Relaxed structures from a DFT study of these cases:
- MoO2Br2 adsorbed on a full inhibitor layer of aniline (bound by aniline → C6H6N* + ½ H2; 2.6 per nm²) on bare Mo(110)
- the reaction [C6H5N]H* + MoO2Br2 → [C6H5N]MoO2Br* + HBr at a full inhibitor layer of aniline (bound by aniline → C6H6N* + ½ H2; 2.6 per nm²) on bare Mo(110)
- MoO2Br2 adsorbed on a full inhibitor layer of aniline (bound by aniline → C6H6N* + ½ H2; 2.6 per nm²), less one molecule per cell, on bare Mo(110)

They can include metastable forms and reference structures, such as a clean host or a free molecule. Learned potentials proposed many of the starting structures, and made any amorphous part.

A slab (Br2C24H24Mo89N4O2, net moment 1 μB), relaxed in r2SCAN+rVV10 with the first 44 atoms held:
145
Lattice="12.9631 0 0 -6.1003 11.8623 0 0 0 27.5" pbc="T T F"
Mo 6.482 0 6
Mo 9.15 0.539 6
Mo 11.819 1.078 6
Mo 1.525 1.618 6
Mo 4.194 2.157 6
Mo 6.863 2.696 6
Mo 9.532 3.235 6
Mo -0.762 3.774 6
Mo 1.906 4.314 6
Mo 4.575 4.853 6
Mo 7.244 5.392 6
Mo -3.05 5.931 6
Mo -0.381 6.47 6
Mo 2.288 7.01 6
Mo 4.957 7.549 6
Mo 7.625 8.088 6
Mo -2.669 8.627 6
Mo 0 9.166 6
Mo 2.669 9.706 6
Mo 5.338 10.245 6
Mo -4.957 10.784 6
Mo -2.288 11.323 6
Mo 0 0 8.223
Mo 2.669 0.539 8.223
Mo 5.338 1.078 8.223
Mo 8.007 1.618 8.223
Mo 10.676 2.157 8.223
Mo 0.381 2.696 8.223
Mo 3.05 3.235 8.223
Mo 5.719 3.774 8.223
Mo 8.388 4.314 8.223
Mo -1.906 4.853 8.223
Mo 0.763 5.392 8.223
Mo 3.431 5.931 8.223
Mo 6.1 6.47 8.223
Mo 8.769 7.01 8.223
Mo -1.525 7.549 8.223
Mo 1.144 8.088 8.223
Mo 3.813 8.627 8.223
Mo 6.482 9.166 8.223
Mo -3.813 9.706 8.223
Mo -1.144 10.245 8.223
Mo 1.525 10.784 8.223
Mo 4.194 11.323 8.223
Mo 6.477 0.032 10.448
Mo 11.829 1.071 10.401
Mo 1.55 1.6 10.381
Mo 6.857 2.681 10.434
Mo 9.535 3.235 10.43
Mo -0.777 3.805 10.445
Mo -3.07 5.977 10.443
Mo -0.401 6.461 10.445
Mo 4.934 7.528 10.433
Mo -2.67 8.615 10.435
Mo 0.009 9.148 10.435
Mo 2.662 9.741 10.432
Mo 5.347 10.244 10.447
Mo -4.945 10.771 10.436
Mo 9.172 0.56 10.482
Mo 4.199 2.134 10.489
Mo 1.919 4.323 10.497
Mo 4.561 4.845 10.493
Mo 7.226 5.398 10.463
Mo 2.264 6.982 10.489
Mo 7.612 8.071 10.508
Mo -2.289 11.328 10.469
Mo 0.496 2.559 12.539
Mo 8.432 4.335 12.524
Mo 3.757 8.721 12.478
Mo -1.063 10.22 12.547
Mo 5.653 3.717 12.628
Mo -1.868 4.825 12.565
Mo 1.138 8.007 12.56
Mo 1.557 10.793 12.567
Mo -6.08 11.828 12.563
Mo 2.724 0.54 12.68
Mo 8.007 1.682 12.672
Mo 10.77 2.126 12.689
Mo 8.801 6.954 12.749
Mo -1.507 7.576 12.697
Mo 6.451 9.134 12.655
Mo -3.871 9.647 12.656
Mo 4.137 11.452 12.687
Mo 5.322 1.038 12.765
Mo 2.991 3.241 12.814
Mo 0.703 5.355 12.774
Mo 6.016 6.568 12.818
Mo 3.473 5.981 12.861
O 2.279 4.746 14.066
N -0.772 4.52 14.316
N 7.469 5.759 14.287
N 2.818 10.751 14.325
N -2.081 11.723 14.315
C -0.715 3.087 14.407
C 0.776 1.064 14.478
C 7.219 4.334 14.458
C 2.623 8.304 14.526
C -2.328 10.302 14.496
C 0.649 2.525 14.637
C 4.828 9.353 14.564
C 3.4 9.48 14.583
C 8.314 3.415 14.667
C 5.54 8.077 14.651
C -1.223 9.365 14.709
C 12.617 0.204 14.75
C 11.303 0.844 14.795
C 6.744 1.505 14.821
C 11.142 2.276 14.845
C 5.653 2.452 14.794
C 5.906 3.863 14.761
C 4.673 6.868 14.78
C 3.239 7.035 14.819
C -2.812 7.477 14.849
C -3.91 8.43 14.819
H 1.546 8.409 14.754
C -3.664 9.851 14.814
H 5.374 10.236 14.847
H 1.733 0.706 14.866
C 8.078 2.016 14.898
C -1.47 7.966 14.942
H 9.252 3.85 14.982
H -0.278 9.769 15.064
H 4.007 0.356 15.214
H -0.782 4.998 15.218
H 7.621 6.205 15.196
H 2.685 11.322 15.156
H 10.547 0.296 15.342
H 6.562 0.529 15.257
H 4.728 2.165 15.279
H 5.239 4.51 15.286
H -2.996 6.497 15.276
H 8.13 8.131 15.295
H -4.338 10.516 15.337
H 8.821 1.453 15.443
H 6.353 8.077 15.378
H 6.697 11.227 15.417
H 10.396 2.699 15.501
H 5.044 6.16 15.507
H 2.682 6.409 15.504
H -0.731 7.381 15.479
H 0.914 2.848 15.66
Mo 2.659 3.852 15.832
O 3.941 4.571 16.649
Br 2.802 1.638 17.096
Br 0.789 5.04 17.098

A slab (Br2C24H24Mo89N4O2), relaxed in r2SCAN+rVV10 with the first 44 atoms held:
145
Lattice="12.9631 0 0 -6.1003 11.8623 0 0 0 27.5" pbc="T T F"
Mo 6.482 0 6
Mo 9.15 0.539 6
Mo 11.819 1.078 6
Mo 1.525 1.618 6
Mo 4.194 2.157 6
Mo 6.863 2.696 6
Mo 9.532 3.235 6
Mo -0.762 3.774 6
Mo 1.906 4.314 6
Mo 4.575 4.853 6
Mo 7.244 5.392 6
Mo -3.05 5.931 6
Mo -0.381 6.47 6
Mo 2.288 7.01 6
Mo 4.957 7.549 6
Mo 7.625 8.088 6
Mo -2.669 8.627 6
Mo 0 9.166 6
Mo 2.669 9.706 6
Mo 5.338 10.245 6
Mo -4.957 10.784 6
Mo -2.288 11.323 6
Mo 0 0 8.223
Mo 2.669 0.539 8.223
Mo 5.338 1.078 8.223
Mo 8.007 1.618 8.223
Mo 10.676 2.157 8.223
Mo 0.381 2.696 8.223
Mo 3.05 3.235 8.223
Mo 5.719 3.774 8.223
Mo 8.388 4.314 8.223
Mo -1.906 4.853 8.223
Mo 0.763 5.392 8.223
Mo 3.431 5.931 8.223
Mo 6.1 6.47 8.223
Mo 8.769 7.01 8.223
Mo -1.525 7.549 8.223
Mo 1.144 8.088 8.223
Mo 3.813 8.627 8.223
Mo 6.482 9.166 8.223
Mo -3.813 9.706 8.223
Mo -1.144 10.245 8.223
Mo 1.525 10.784 8.223
Mo 4.194 11.323 8.223
Mo 9.135 0.528 10.437
Mo 1.512 1.599 10.427
Mo 6.864 2.679 10.429
Mo 9.539 3.216 10.428
Mo -0.772 3.805 10.431
Mo 1.916 4.32 10.446
Mo 4.584 4.843 10.434
Mo -3.06 5.964 10.442
Mo 2.292 6.999 10.408
Mo 4.956 7.532 10.378
Mo -2.669 8.615 10.442
Mo 6.469 0.029 10.48
Mo 11.801 1.053 10.49
Mo 4.191 2.143 10.5
Mo 7.232 5.401 10.459
Mo -0.371 6.487 10.492
Mo 7.624 8.07 10.457
Mo 0.008 9.171 10.462
Mo 2.648 9.734 10.452
Mo 5.364 10.232 10.488
Mo -4.95 10.791 10.474
Mo -2.29 11.325 10.475
Mo 0.347 2.773 12.477
Mo 8.465 4.286 12.52
Mo 10.691 2.082 12.573
Mo 3.032 3.215 12.641
Mo 5.67 3.734 12.643
Mo -1.888 4.837 12.574
Mo 3.448 5.914 12.589
Mo 6.131 6.5 12.631
Mo 3.851 8.521 12.563
Mo -3.898 9.657 12.609
Mo -1.127 10.271 12.596
Mo 5.391 1.04 12.736
Mo 8.028 1.621 12.687
Mo 0.675 5.497 12.684
Mo -1.565 7.606 12.709
Mo 1.196 8.044 12.705
Mo 6.409 9.182 12.653
Mo 1.659 10.731 12.668
Mo 4.203 11.319 12.724
Mo 2.619 0.638 12.803
Mo 8.723 6.971 12.77
Mo 0.079 0.075 12.89
O 5.685 10.624 13.995
N -0.638 4.721 14.327
N 7.381 5.875 14.322
N -2.082 11.624 14.285
C 1.428 3.413 14.547
C 7.166 4.448 14.47
C -2.439 10.23 14.493
C -0.723 2.25 14.564
C 2.201 2.177 14.639
C -0.005 3.468 14.583
C 4.165 7.031 14.607
C 2.586 8.963 14.622
C 8.281 3.532 14.694
C 1.731 6.662 14.742
C 3.953 8.469 14.684
C -1.36 9.281 14.708
N 2.399 10.384 14.723
C 1.402 0.935 14.787
C 6.728 1.606 14.826
H 11.168 2.303 14.812
C 5.617 2.542 14.797
C 5.84 3.964 14.796
H 1.931 4.313 14.843
C 3.086 6.113 14.784
C -2.977 7.417 14.831
C -4.052 8.386 14.787
C -3.785 9.798 14.771
C -0.028 1.023 14.876
C 8.056 2.132 14.913
C -1.624 7.886 14.928
C 1.493 8.081 14.873
H 5.141 6.719 14.974
H 9.223 3.942 15.054
H -0.43 9.694 15.076
H 4.279 0.209 15.168
H -0.78 5.283 15.164
H 0.985 6.062 15.246
H 7.404 6.342 15.232
H 7.958 8.143 15.243
H 6.564 0.643 15.298
H 4.703 2.225 15.276
H 5.148 4.616 15.311
H -3.179 6.445 15.265
H 4.74 8.889 15.316
H -4.514 10.418 15.265
H 3.02 2.223 15.355
H 3.276 5.248 15.412
H 1.835 0.236 15.491
H 8.796 1.577 15.465
H -0.916 7.307 15.506
H 0.702 8.427 15.521
H 1.717 10.563 15.468
H 12.502 0.352 15.598
Mo 4.32 10.937 15.647
O 10.372 0.667 16.132
Br 6.316 9.935 16.912
Br 2.935 10.089 17.611

A slab (Br2C24H24Mo89N4O2), relaxed in r2SCAN+rVV10 with the first 44 atoms held:
145
Lattice="12.9631 0 0 -6.1003 11.8623 0 0 0 27.5" pbc="T T F"
Mo 6.482 0 6
Mo 9.15 0.539 6
Mo 11.819 1.078 6
Mo 1.525 1.618 6
Mo 4.194 2.157 6
Mo 6.863 2.696 6
Mo 9.532 3.235 6
Mo -0.762 3.774 6
Mo 1.906 4.314 6
Mo 4.575 4.853 6
Mo 7.244 5.392 6
Mo -3.05 5.931 6
Mo -0.381 6.47 6
Mo 2.288 7.01 6
Mo 4.957 7.549 6
Mo 7.625 8.088 6
Mo -2.669 8.627 6
Mo 0 9.166 6
Mo 2.669 9.706 6
Mo 5.338 10.245 6
Mo -4.957 10.784 6
Mo -2.288 11.323 6
Mo 0 0 8.223
Mo 2.669 0.539 8.223
Mo 5.338 1.078 8.223
Mo 8.007 1.618 8.223
Mo 10.676 2.157 8.223
Mo 0.381 2.696 8.223
Mo 3.05 3.235 8.223
Mo 5.719 3.774 8.223
Mo 8.388 4.314 8.223
Mo -1.906 4.853 8.223
Mo 0.763 5.392 8.223
Mo 3.431 5.931 8.223
Mo 6.1 6.47 8.223
Mo 8.769 7.01 8.223
Mo -1.525 7.549 8.223
Mo 1.144 8.088 8.223
Mo 3.813 8.627 8.223
Mo 6.482 9.166 8.223
Mo -3.813 9.706 8.223
Mo -1.144 10.245 8.223
Mo 1.525 10.784 8.223
Mo 4.194 11.323 8.223
Mo 11.835 1.069 10.411
Mo 1.524 1.603 10.382
Mo 6.864 2.677 10.435
Mo 9.534 3.227 10.429
Mo -0.796 3.794 10.44
Mo 4.587 4.866 10.431
Mo 7.228 5.41 10.45
Mo -3.064 5.971 10.449
Mo 2.287 7.008 10.437
Mo 4.932 7.539 10.392
Mo -2.659 8.613 10.443
Mo -4.931 10.789 10.423
Mo 6.485 0.03 10.499
Mo 9.164 0.529 10.499
Mo 4.195 2.157 10.475
Mo 1.92 4.314 10.477
Mo -0.37 6.464 10.5
Mo 7.61 8.088 10.466
Mo 0.011 9.177 10.465
Mo 2.643 9.723 10.467
Mo 5.339 10.236 10.47
Mo -2.292 11.335 10.465
Mo 0.505 2.658 12.549
Mo 8.457 4.29 12.515
Mo 2.722 0.546 12.624
Mo 3.054 3.246 12.58
Mo 5.648 3.79 12.615
Mo -1.882 4.824 12.594
Mo 6.121 6.501 12.612
Mo 3.905 8.633 12.648
Mo 6.461 9.177 12.559
Mo -3.897 9.679 12.619
Mo -1.111 10.243 12.59
Mo 4.205 11.388 12.623
Mo -6.05 11.852 12.635
Mo 5.362 1.027 12.745
Mo 7.987 1.661 12.744
Mo 10.778 2.139 12.675
Mo 0.679 5.371 12.717
Mo 3.407 5.958 12.672
Mo -1.568 7.604 12.741
Mo 1.185 8.053 12.658
Mo 8.736 6.957 12.784
Mo 1.638 10.764 12.783
N 7.353 5.918 14.325
N -2.105 11.689 14.314
N -0.775 4.533 14.383
C -0.688 3.102 14.538
C 7.099 4.497 14.465
C -2.443 10.285 14.485
C 1.82 6.552 14.637
C 11.305 0.819 14.668
C 0.649 2.56 14.721
C 8.182 3.547 14.689
C 2.405 8.967 14.665
C -1.388 9.292 14.691
C 12.635 0.243 14.838
C 0.796 1.114 14.762
C 6.54 1.691 14.779
C 11.114 2.262 14.802
C 5.465 2.672 14.797
C 5.763 4.067 14.789
C 4.171 7.217 14.764
C -3.09 7.497 14.844
C 1.407 7.932 14.787
C -4.134 8.51 14.797
C 3.817 8.63 14.808
C -3.797 9.909 14.787
C 7.903 2.151 14.918
C 3.196 6.171 14.852
C -1.717 7.913 14.942
N 1.956 10.308 14.886
H 1.092 5.819 14.996
H 10.491 0.208 15.068
H 1.751 0.756 15.134
H 9.118 3.958 15.054
H 5.169 6.988 15.124
H -0.442 9.668 15.063
H 4.299 0.225 15.205
H 4.512 2.384 15.234
H 1.388 3.178 15.226
H 5.087 4.775 15.239
H 7.371 6.375 15.24
H 7.858 8.277 15.222
H 6.334 0.745 15.259
H -0.936 5.04 15.253
H -3.322 6.547 15.313
H -4.459 10.618 15.258
H 10.318 2.641 15.427
H 3.392 5.287 15.445
H 0.559 8.152 15.41
H 4.447 9.312 15.373
H 6.614 11.168 15.379
H 8.575 1.574 15.542
H -1.055 7.313 15.554
Mo 1.638 10.604 16.747
O 0.161 11.442 16.926
O 1.612 9.09 17.56
Br 9.595 0.029 17.684
H 2.819 7.979 17.953
Br 3.896 7.063 18.338

A slab (BrC24H23Mo89N4O2), relaxed in r2SCAN+rVV10 with the first 44 atoms held:
143
Lattice="12.9631 0 0 -6.1003 11.8623 0 0 0 27.5" pbc="T T F"
Mo 6.482 0 6
Mo 9.15 0.539 6
Mo 11.819 1.078 6
Mo 1.525 1.618 6
Mo 4.194 2.157 6
Mo 6.863 2.696 6
Mo 9.532 3.235 6
Mo -0.762 3.774 6
Mo 1.906 4.314 6
Mo 4.575 4.853 6
Mo 7.244 5.392 6
Mo -3.05 5.931 6
Mo -0.381 6.47 6
Mo 2.288 7.01 6
Mo 4.957 7.549 6
Mo 7.625 8.088 6
Mo -2.669 8.627 6
Mo 0 9.166 6
Mo 2.669 9.706 6
Mo 5.338 10.245 6
Mo -4.957 10.784 6
Mo -2.288 11.323 6
Mo 0 0 8.223
Mo 2.669 0.539 8.223
Mo 5.338 1.078 8.223
Mo 8.007 1.618 8.223
Mo 10.676 2.157 8.223
Mo 0.381 2.696 8.223
Mo 3.05 3.235 8.223
Mo 5.719 3.774 8.223
Mo 8.388 4.314 8.223
Mo -1.906 4.853 8.223
Mo 0.763 5.392 8.223
Mo 3.431 5.931 8.223
Mo 6.1 6.47 8.223
Mo 8.769 7.01 8.223
Mo -1.525 7.549 8.223
Mo 1.144 8.088 8.223
Mo 3.813 8.627 8.223
Mo 6.482 9.166 8.223
Mo -3.813 9.706 8.223
Mo -1.144 10.245 8.223
Mo 1.525 10.784 8.223
Mo 4.194 11.323 8.223
Mo 11.835 1.068 10.412
Mo 1.525 1.603 10.382
Mo 6.864 2.676 10.434
Mo 9.535 3.227 10.428
Mo -0.795 3.794 10.44
Mo 4.586 4.867 10.432
Mo 7.228 5.41 10.448
Mo -3.064 5.97 10.448
Mo 2.288 7.007 10.439
Mo 4.931 7.539 10.393
Mo -2.659 8.614 10.443
Mo -4.931 10.789 10.423
Mo 6.484 0.029 10.499
Mo 9.163 0.528 10.499
Mo 4.194 2.157 10.474
Mo 1.92 4.315 10.477
Mo -0.37 6.465 10.5
Mo 7.609 8.088 10.464
Mo 0.011 9.176 10.466
Mo 2.643 9.722 10.469
Mo 5.339 10.235 10.469
Mo -2.292 11.335 10.466
Mo 0.505 2.657 12.548
Mo 8.456 4.291 12.515
Mo 2.722 0.548 12.625
Mo 3.053 3.246 12.579
Mo 5.649 3.791 12.614
Mo -1.881 4.824 12.593
Mo 6.121 6.502 12.61
Mo 6.459 9.176 12.557
Mo -3.899 9.678 12.618
Mo -1.115 10.247 12.594
Mo 4.205 11.389 12.622
Mo -6.05 11.851 12.635
Mo 5.364 1.032 12.739
Mo 7.988 1.661 12.74
Mo 10.779 2.138 12.676
Mo 0.68 5.371 12.717
Mo 3.407 5.96 12.679
Mo -1.569 7.603 12.741
Mo 1.182 8.055 12.658
Mo 3.904 8.634 12.651
Mo 8.736 6.958 12.783
Mo 1.636 10.763 12.787
N 7.351 5.924 14.324
N -2.1 11.678 14.313
N -0.773 4.533 14.381
C -0.687 3.102 14.537
C 7.101 4.503 14.467
C -2.445 10.278 14.487
C 1.816 6.555 14.638
C 11.299 0.821 14.678
C 0.649 2.557 14.719
C 8.186 3.557 14.692
C 2.392 8.974 14.674
C -1.391 9.284 14.692
C 12.63 0.243 14.84
C 0.793 1.11 14.761
C 6.547 1.696 14.771
C 11.115 2.264 14.805
C 5.468 2.674 14.792
C 5.765 4.07 14.785
C 4.164 7.229 14.791
C -3.095 7.492 14.842
C 1.399 7.935 14.787
C -4.137 8.507 14.794
C 3.804 8.639 14.817
C -3.8 9.906 14.786
C 7.91 2.159 14.912
C 3.193 6.18 14.867
C -1.722 7.906 14.941
N 1.941 10.311 14.894
H 1.088 5.822 14.993
H 10.485 0.214 15.083
H 1.748 0.75 15.133
H 9.121 3.969 15.057
H 5.169 7.002 15.135
H -0.446 9.659 15.063
H 4.336 0.203 15.198
H 4.517 2.381 15.228
H 1.39 3.174 15.223
H 5.086 4.778 15.228
H 7.38 6.381 15.238
H 7.853 8.276 15.218
H 6.341 0.752 15.253
H -0.937 5.041 15.25
H -3.328 6.542 15.311
H -4.459 10.616 15.259
H 10.318 2.649 15.426
H 3.391 5.281 15.437
H 0.551 8.15 15.413
H 4.435 9.335 15.363
H 6.609 11.165 15.375
H 8.58 1.581 15.536
H -1.061 7.305 15.554
Mo 1.583 10.637 16.749
O 0.084 11.456 16.9
O 1.535 9.143 17.545
Br 9.521 0.083 17.72

A slab (Br2C18H18Mo89N3O2), relaxed in r2SCAN+rVV10 with the first 44 atoms held:
132
Lattice="12.9631 0 0 -6.1003 11.8623 0 0 0 22.5" pbc="T T F"
Mo 6.482 0 6
Mo 9.15 0.539 6
Mo 11.819 1.078 6
Mo 1.525 1.618 6
Mo 4.194 2.157 6
Mo 6.863 2.696 6
Mo 9.532 3.235 6
Mo -0.762 3.774 6
Mo 1.906 4.314 6
Mo 4.575 4.853 6
Mo 7.244 5.392 6
Mo -3.05 5.931 6
Mo -0.381 6.47 6
Mo 2.288 7.01 6
Mo 4.957 7.549 6
Mo 7.625 8.088 6
Mo -2.669 8.627 6
Mo 0 9.166 6
Mo 2.669 9.706 6
Mo 5.338 10.245 6
Mo -4.957 10.784 6
Mo -2.288 11.323 6
Mo 0 0 8.223
Mo 2.669 0.539 8.223
Mo 5.338 1.078 8.223
Mo 8.007 1.618 8.223
Mo 10.676 2.157 8.223
Mo 0.381 2.696 8.223
Mo 3.05 3.235 8.223
Mo 5.719 3.774 8.223
Mo 8.388 4.314 8.223
Mo -1.906 4.853 8.223
Mo 0.763 5.392 8.223
Mo 3.431 5.931 8.223
Mo 6.1 6.47 8.223
Mo 8.769 7.01 8.223
Mo -1.525 7.549 8.223
Mo 1.144 8.088 8.223
Mo 3.813 8.627 8.223
Mo 6.482 9.166 8.223
Mo -3.813 9.706 8.223
Mo -1.144 10.245 8.223
Mo 1.525 10.784 8.223
Mo 4.194 11.323 8.223
Mo 1.545 1.578 10.414
Mo 6.866 2.672 10.43
Mo 9.556 3.227 10.438
Mo -0.784 3.792 10.446
Mo 4.575 4.853 10.426
Mo 2.287 7.006 10.447
Mo 4.955 7.537 10.402
Mo 0.005 9.17 10.432
Mo -4.972 10.776 10.419
Mo 6.466 0.007 10.456
Mo 9.178 0.527 10.476
Mo 11.809 1.063 10.455
Mo 4.208 2.169 10.469
Mo 1.917 4.313 10.464
Mo 7.224 5.398 10.458
Mo 9.888 5.939 10.454
Mo -0.366 6.447 10.481
Mo 7.607 8.092 10.491
Mo -2.676 8.625 10.478
Mo 2.639 9.72 10.468
Mo 5.332 10.24 10.478
Mo -2.259 11.343 10.456
Mo 0.476 2.7 12.477
Mo 2.67 0.572 12.551
Mo 8.012 1.617 12.638
Mo 2.988 3.312 12.595
Mo 8.391 4.214 12.574
Mo 3.381 5.938 12.643
Mo 6.094 6.413 12.597
Mo -1.528 7.628 12.613
Mo 3.944 8.583 12.571
Mo -3.806 9.801 12.559
Mo 1.561 10.782 12.611
Mo 5.343 1.119 12.707
Mo 10.745 2.148 12.712
Mo 5.663 3.755 12.661
Mo 0.722 5.496 12.749
Mo 1.157 8.094 12.705
Mo 6.571 9.117 12.667
Mo -1.145 10.289 12.688
Mo 4.177 11.332 12.738
Mo 6.833 11.832 12.658
Mo -1.95 4.911 12.752
Mo 8.667 6.871 12.835
O -2.647 6.532 14.038
O 8.299 8.6 14.039
N -0.527 4.588 14.364
N 7.245 6.057 14.382
N 2.756 10.622 14.38
C 0.997 1.126 14.608
C 0.913 2.594 14.62
C -0.415 3.175 14.563
C 7.099 4.637 14.583
Mo -2.596 8.638 14.553
C 2.731 9.202 14.582
C 4.012 8.548 14.748
C 11.502 0.935 14.849
C 6.854 1.78 14.827
C 11.368 2.378 14.844
C 5.667 2.611 14.82
C 8.281 3.846 14.802
C 5.791 4.05 14.824
C 4.018 7.095 14.775
C -0.152 0.316 14.876
H 1.963 0.708 14.915
C 8.152 2.396 14.86
C 2.812 6.34 14.894
C 1.541 7.05 14.895
C 1.515 8.485 14.88
H 1.718 3.167 15.086
H 4.935 6.642 15.131
H -0.804 5.118 15.195
H 7.247 6.618 15.235
H 4.811 9.099 15.237
Br -1.677 11.051 15.213
H 2.52 11.16 15.214
H 10.701 0.363 15.31
H 6.766 0.795 15.274
H 4.762 2.199 15.256
H 9.132 4.344 15.258
H 5.013 4.647 15.28
H 0.668 9.009 15.307
H 8.922 1.838 15.378
H 10.575 2.85 15.413
H 2.855 5.386 15.409
H 0.698 6.577 15.383
H 6.84 11.22 15.366
Br -1.512 7.886 16.721

A slab (Br2C18H18Mo89N3O2), relaxed in r2SCAN+rVV10 with the first 44 atoms held:
132
Lattice="12.9631 0 0 -6.1003 11.8623 0 0 0 22.5" pbc="T T F"
Mo 6.482 0 6
Mo 9.15 0.539 6
Mo 11.819 1.078 6
Mo 1.525 1.618 6
Mo 4.194 2.157 6
Mo 6.863 2.696 6
Mo 9.532 3.235 6
Mo -0.762 3.774 6
Mo 1.906 4.314 6
Mo 4.575 4.853 6
Mo 7.244 5.392 6
Mo -3.05 5.931 6
Mo -0.381 6.47 6
Mo 2.288 7.01 6
Mo 4.957 7.549 6
Mo 7.625 8.088 6
Mo -2.669 8.627 6
Mo 0 9.166 6
Mo 2.669 9.706 6
Mo 5.338 10.245 6
Mo -4.957 10.784 6
Mo -2.288 11.323 6
Mo 0 0 8.223
Mo 2.669 0.539 8.223
Mo 5.338 1.078 8.223
Mo 8.007 1.618 8.223
Mo 10.676 2.157 8.223
Mo 0.381 2.696 8.223
Mo 3.05 3.235 8.223
Mo 5.719 3.774 8.223
Mo 8.388 4.314 8.223
Mo -1.906 4.853 8.223
Mo 0.763 5.392 8.223
Mo 3.431 5.931 8.223
Mo 6.1 6.47 8.223
Mo 8.769 7.01 8.223
Mo -1.525 7.549 8.223
Mo 1.144 8.088 8.223
Mo 3.813 8.627 8.223
Mo 6.482 9.166 8.223
Mo -3.813 9.706 8.223
Mo -1.144 10.245 8.223
Mo 1.525 10.784 8.223
Mo 4.194 11.323 8.223
Mo 11.813 1.054 10.448
Mo 1.533 1.594 10.383
Mo 6.866 2.692 10.416
Mo 9.533 3.227 10.434
Mo 4.579 4.87 10.428
Mo 7.227 5.408 10.442
Mo 4.957 7.55 10.397
Mo 0.002 9.177 10.43
Mo -4.972 10.787 10.421
Mo 6.476 0.032 10.465
Mo 9.169 0.534 10.519
Mo 4.182 2.17 10.463
Mo -0.781 3.793 10.463
Mo 1.922 4.31 10.475
Mo -3.057 5.956 10.462
Mo -0.343 6.455 10.474
Mo 2.289 7.006 10.457
Mo 7.61 8.081 10.467
Mo -2.665 8.613 10.468
Mo 2.639 9.726 10.479
Mo 5.324 10.241 10.476
Mo -2.285 11.329 10.474
Mo 0.501 2.648 12.513
Mo 8.446 4.282 12.524
Mo 2.718 0.521 12.623
Mo 3.032 3.24 12.569
Mo 5.644 3.795 12.622
Mo -1.833 4.789 12.617
Mo 3.418 5.962 12.644
Mo 6.161 6.456 12.603
Mo -1.479 7.591 12.624
Mo 3.946 8.587 12.572
Mo -3.877 9.664 12.563
Mo 1.519 10.775 12.626
Mo 6.858 11.845 12.624
Mo 5.416 1.149 12.69
Mo 8.006 1.717 12.742
Mo 10.754 2.118 12.709
Mo 1.144 8.098 12.736
Mo 6.547 9.135 12.675
Mo -1.095 10.316 12.679
Mo 0.752 5.456 12.751
Mo 8.782 6.875 12.803
Mo 4.136 11.389 12.773
O -2.747 10.899 13.911
N 7.357 5.858 14.324
O -2.693 6.945 14.254
N -0.594 4.615 14.372
N 2.712 10.608 14.396
C 7.067 4.448 14.485
Mo -2.487 8.875 14.515
C -0.54 3.2 14.579
C 2.728 9.188 14.601
C 0.822 1.13 14.722
C 0.765 2.588 14.693
C 8.157 3.494 14.682
C 4.025 8.575 14.749
C 11.311 0.99 14.823
C 6.539 1.619 14.811
C 5.459 2.593 14.806
C 5.732 4.005 14.807
C 4.094 7.126 14.775
C 12.61 0.345 14.865
C 7.901 2.092 14.936
C 11.222 2.434 14.851
C 2.919 6.323 14.894
C 1.624 6.992 14.889
C 1.543 8.428 14.897
H 1.758 0.683 15.058
H 1.568 3.166 15.146
H 9.073 3.926 15.068
H 5.037 6.716 15.12
H 6.319 0.644 15.242
H 4.503 2.281 15.216
H -0.933 5.153 15.171
H 7.452 6.368 15.205
Br 7.659 8.989 15.242
H 4.82 9.154 15.205
H 2.454 11.137 15.228
H 10.506 0.441 15.302
H 5.028 4.687 15.261
H 0.673 8.923 15.313
H 6.594 11.242 15.345
H 10.428 2.908 15.41
H 2.991 5.371 15.409
H 0.802 6.464 15.358
H 8.587 1.55 15.578
Br -1.413 9.678 16.649
